Relaxed crystal structures

Cs2Pb(SeO3)2 (R-3m), relaxed in HSE06:
{"group": "R-3m", "cell": {"a": 6.111, "c": 21.514}, "sites": [["Cs", "6c", 0, 0, 0.2005], ["Pb", "3a", 0, 0, 0], ["Se", "6c", 0, 0, 0.3775], ["O", "18h", 0.1456, 0.8544, 0.5901]]}

CsTlHfO3 (Cmcm), relaxed in HSE06:
{"group": "Cmcm", "cell": {"a": 5.877, "b": 16.087, "c": 5.722}, "sites": [["Cs", "4c", 0, 0.2492, 0.25], ["Tl", "4c", 0, 0.5825, 0.25], ["Hf", "4c", 0, 0.9541, 0.25], ["O", "4c", 0, 0.8366, 0.25], ["O", "8e", 0.2237, 0, 0]]}

CsHfO2F (P4/mmm), relaxed in HSE06:
{"group": "P4/mmm", "cell": {"a": 4.155, "c": 4.494}, "sites": [["Cs", "1d", 0.5, 0.5, 0.5], ["Hf", "1a", 0, 0, 0], ["O", "2f", 0, 0.5, 0], ["F", "1b", 0, 0, 0.5]]}

KHfO2F (P4/mmm), relaxed in HSE06:
{"group": "P4/mmm", "cell": {"a": 4.093, "c": 4.275}, "sites": [["K", "1d", 0.5, 0.5, 0.5], ["Hf", "1a", 0, 0, 0], ["O", "2f", 0, 0.5, 0], ["F", "1b", 0, 0, 0.5]]}

CsTl2TaO4 (Imm2), relaxed in HSE06:
{"group": "Imm2", "cell": {"a": 6.341, "b": 8.822, "c": 7.102}, "sites": [["Cs", "2a", 0, 0, 0], ["Tl", "4d", 0, 0.2142, 0.4645], ["Ta", "2b", 0, 0.5, 0.0043], ["O", "4c", 0.2524, 0, 0.3624], ["O", "4d", 0, 0.328, 0.1513]]}

CsTlHfO3 (P21/m), relaxed in HSE06:
{"group": "P2_1/m", "cell": {"a": 8.585, "b": 3.96, "c": 8.488, "beta": 90.27}, "sites": [["Cs", "2e", 0.2023, 0.75, 0.5365], ["Tl", "2e", 0.4953, 0.75, 0.1786], ["Hf", "2e", 0.1283, 0.25, 0.094], ["O", "2e", 0.9042, 0.25, 0.9761], ["O", "2e", 0.3601, 0.25, 0.057], ["O", "2e", 0.1008, 0.25, 0.3132]]}

KTlHfO3 (P21/m), relaxed in HSE06:
{"group": "P2_1/m", "cell": {"a": 8.179, "b": 3.955, "c": 8.261, "beta": 92.15}, "sites": [["K", "2e", 0.1825, 0.75, 0.5188], ["Tl", "2e", 0.5239, 0.75, 0.1866], ["Hf", "2e", 0.1288, 0.25, 0.1069], ["O", "2e", 0.9023, 0.25, 0.9651], ["O", "2e", 0.3712, 0.25, 0.0758], ["O", "2e", 0.0965, 0.25, 0.3308]]}

CsTlHfO3 (Ama2), relaxed in HSE06:
{"group": "Ama2", "cell": {"a": 5.908, "b": 7.632, "c": 10.893}, "sites": [["Cs", "4b", 0.25, 0.6426, 0.832], ["Tl", "4b", 0.25, 0.6004, 0.1598], ["Hf", "4b", 0.25, 0.0835, -0.0039], ["O", "4a", 0, 0, 0.1117], ["O", "4a", 0, 0, 0.8704], ["O", "4b", 0.25, 0.3345, 0.0092]]}

CsTlHfO3 (Amm2), relaxed in HSE06:
{"group": "Amm2", "cell": {"a": 5.903, "b": 10.982, "c": 7.553}, "sites": [["Cs", "4e", 0.5, 0.166, 0.33], ["Tl", "4d", 0, 0.1579, 0.5962], ["Hf", "2a", 0, 0, 0.0606], ["Hf", "2b", 0.5, 0, 0.8921], ["O", "8f", 0.2488, 0.1197, -0.0226], ["O", "2a", 0, 0, 0.3171], ["O", "2b", 0.5, 0, 0.641]]}

CsTlHfO3 (I4mm), relaxed in HSE06:
{"group": "I4mm", "cell": {"a": 3.993, "c": 17.387}, "sites": [["Cs", "2a", 0, 0, 0.717], ["Tl", "2a", 0, 0, 0.4242], ["Hf", "2a", 0, 0, 0.0478], ["O", "4b", 0, 0.5, 0.0121], ["O", "2a", 0, 0, 0.1554]]}

Cs2PbHf2O6 (I4/mmm), relaxed in PBEsol:
{"group": "I4/mmm", "cell": {"a": 4.055, "c": 24.202}, "sites": [["Cs", "4e", 0, 0, 0.1943], ["Pb", "2a", 0, 0, 0], ["Hf", "4e", 0, 0, 0.409], ["O", "4e", 0, 0, 0.3313], ["O", "8g", 0, 0.5, 0.0694]]}

CsTlHfO3 (P4/nmm), relaxed in HSE06:
{"group": "P4/nmm", "origin": 2, "cell": {"a": 4.068, "c": 15.049}, "sites": [["Cs", "2c", 0.25, 0.25, 0.4044], ["Tl", "2c", 0.25, 0.25, 0.0929], ["Hf", "2c", 0.25, 0.25, 0.7669], ["O", "4f", 0.75, 0.25, 0.1987], ["O", "2c", 0.25, 0.25, 0.6419]]}

CsTlTa2O6 (P4mm), relaxed in PBEsol:
{"group": "P4mm", "cell": {"a": 3.823, "c": 11.439}, "sites": [["Cs", "1b", 0.5, 0.5, 0.31], ["Tl", "1b", 0.5, 0.5, 0.8094], ["Ta", "1a", 0, 0, 0.0386], ["Ta", "1a", 0, 0, 0.5691], ["O", "2c", 0.5, 0, -0.0035], ["O", "2c", 0.5, 0, 0.5247], ["O", "1a", 0, 0, 0.1951], ["O", "1a", 0, 0, 0.7262]]}

Cs2CdHf2O6 (I4/mmm), relaxed in HSE06:
{"group": "I4/mmm", "cell": {"a": 3.998, "c": 24.807}, "sites": [["Cs", "4e", 0, 0, 0.19], ["Cd", "2a", 0, 0, 0], ["Hf", "4e", 0, 0, 0.4179], ["O", "4e", 0, 0, 0.3416], ["O", "8g", 0, 0.5, 0.0593]]}
